Relaxed structures: R-3m PdCoO2(0001) on Ia-3 In2O3(100)

15 cells of PdCoO2(0001) on 1 of In2O3(100), with [5-720] along [001]; the film is strained by +1.9% and −1.9% in the plane and +0.3% along its normal. The learned potential PET-MAD placed the film on the substrate, for up to three pairs of terminations. DFT then relaxed up to 6 Å on each side of the interface, with the rest of the substrate held and the rest of the film rigid, and the same atoms of each slab alone.

The strained slab of R-3m PdCoO2(0001) alone (30 Co, 60 O and 30 Pd atoms), relaxed in r2SCAN+rVV10:
120
Lattice="10.1503 0 0 0 10.1503 0 0 0 23.04" pbc="T T F"
O 0.833 0.025 6.605
O 8.277 0.702 6.605
O 5.57 1.378 6.605
O 2.863 2.055 6.605
O 0.156 2.732 6.605
O 7.6 3.409 6.605
O 4.893 4.085 6.605
O 2.186 4.762 6.605
O 9.63 5.439 6.605
O 6.923 6.115 6.605
O 4.216 6.792 6.605
O 1.51 7.469 6.605
O 8.953 8.145 6.605
O 6.247 8.822 6.605
O 3.54 9.499 6.605
Co 6.706 0.242 7.485
Co 3.999 0.919 7.485
Co 1.292 1.596 7.485
Co 8.736 2.272 7.485
Co 6.029 2.949 7.485
Co 3.323 3.626 7.485
Co 0.616 4.302 7.485
Co 8.06 4.979 7.485
Co 5.353 5.656 7.485
Co 2.646 6.332 7.485
Co 10.089 7.009 7.485
Co 7.383 7.686 7.485
Co 4.676 8.362 7.485
Co 1.969 9.039 7.485
Co 9.413 9.716 7.485
O 2.433 0.455 8.471
O 9.877 1.131 8.471
O 7.17 1.808 8.471
O 4.463 2.485 8.471
O 1.757 3.162 8.471
O 9.2 3.838 8.471
O 6.494 4.515 8.471
O 3.787 5.192 8.471
O 1.08 5.868 8.471
O 8.524 6.545 8.471
O 5.817 7.222 8.471
O 3.11 7.898 8.471
O 0.403 8.575 8.471
O 7.847 9.252 8.471
O 5.14 9.928 8.471
Pd 2.427 0.459 10.45
Pd 9.87 1.136 10.45
Pd 7.164 1.812 10.45
Pd 4.457 2.489 10.45
Pd 1.75 3.166 10.45
Pd 9.194 3.843 10.45
Pd 6.487 4.519 10.45
Pd 3.78 5.196 10.45
Pd 1.074 5.872 10.45
Pd 8.517 6.549 10.45
Pd 5.81 7.226 10.45
Pd 3.104 7.903 10.45
Pd 0.397 8.579 10.45
Pd 7.84 9.256 10.45
Pd 5.134 9.933 10.45
O 2.422 0.462 12.45
O 9.866 1.139 12.45
O 7.159 1.815 12.45
O 4.452 2.492 12.45
O 1.746 3.169 12.45
O 9.189 3.845 12.45
O 6.483 4.522 12.45
O 3.776 5.199 12.45
O 1.069 5.875 12.45
O 8.513 6.552 12.45
O 5.806 7.229 12.45
O 3.099 7.905 12.45
O 0.392 8.582 12.45
O 7.836 9.259 12.45
O 5.129 9.935 12.45
Co 8.3 0.673 13.406
Co 5.593 1.35 13.406
Co 2.887 2.027 13.406
Co 0.18 2.703 13.406
Co 7.623 3.38 13.406
Co 4.917 4.057 13.406
Co 2.21 4.733 13.406
Co 9.654 5.41 13.406
Co 6.947 6.087 13.406
Co 4.24 6.764 13.406
Co 1.533 7.44 13.406
Co 8.977 8.117 13.406
Co 6.27 8.793 13.406
Co 3.563 9.47 13.406
Co 0.857 10.147 13.406
O 6.733 0.21 14.345
O 4.026 0.887 14.345
O 1.32 1.563 14.345
O 8.763 2.24 14.345
O 6.056 2.917 14.345
O 3.35 3.594 14.345
O 0.643 4.27 14.345
O 8.086 4.947 14.345
O 5.38 5.624 14.345
O 2.673 6.3 14.345
O 10.117 6.977 14.345
O 7.41 7.654 14.345
O 4.703 8.33 14.345
O 1.996 9.007 14.345
O 9.44 9.684 14.345
Pd 6.739 0.229 16.41
Pd 4.032 0.906 16.41
Pd 1.325 1.583 16.41
Pd 8.769 2.259 16.41
Pd 6.062 2.936 16.41
Pd 3.355 3.613 16.41
Pd 0.648 4.289 16.41
Pd 8.092 4.966 16.41
Pd 5.385 5.643 16.41
Pd 2.678 6.319 16.41
Pd 10.122 6.996 16.41
Pd 7.415 7.673 16.41
Pd 4.708 8.35 16.41
Pd 2.002 9.026 16.41
Pd 9.445 9.703 16.41
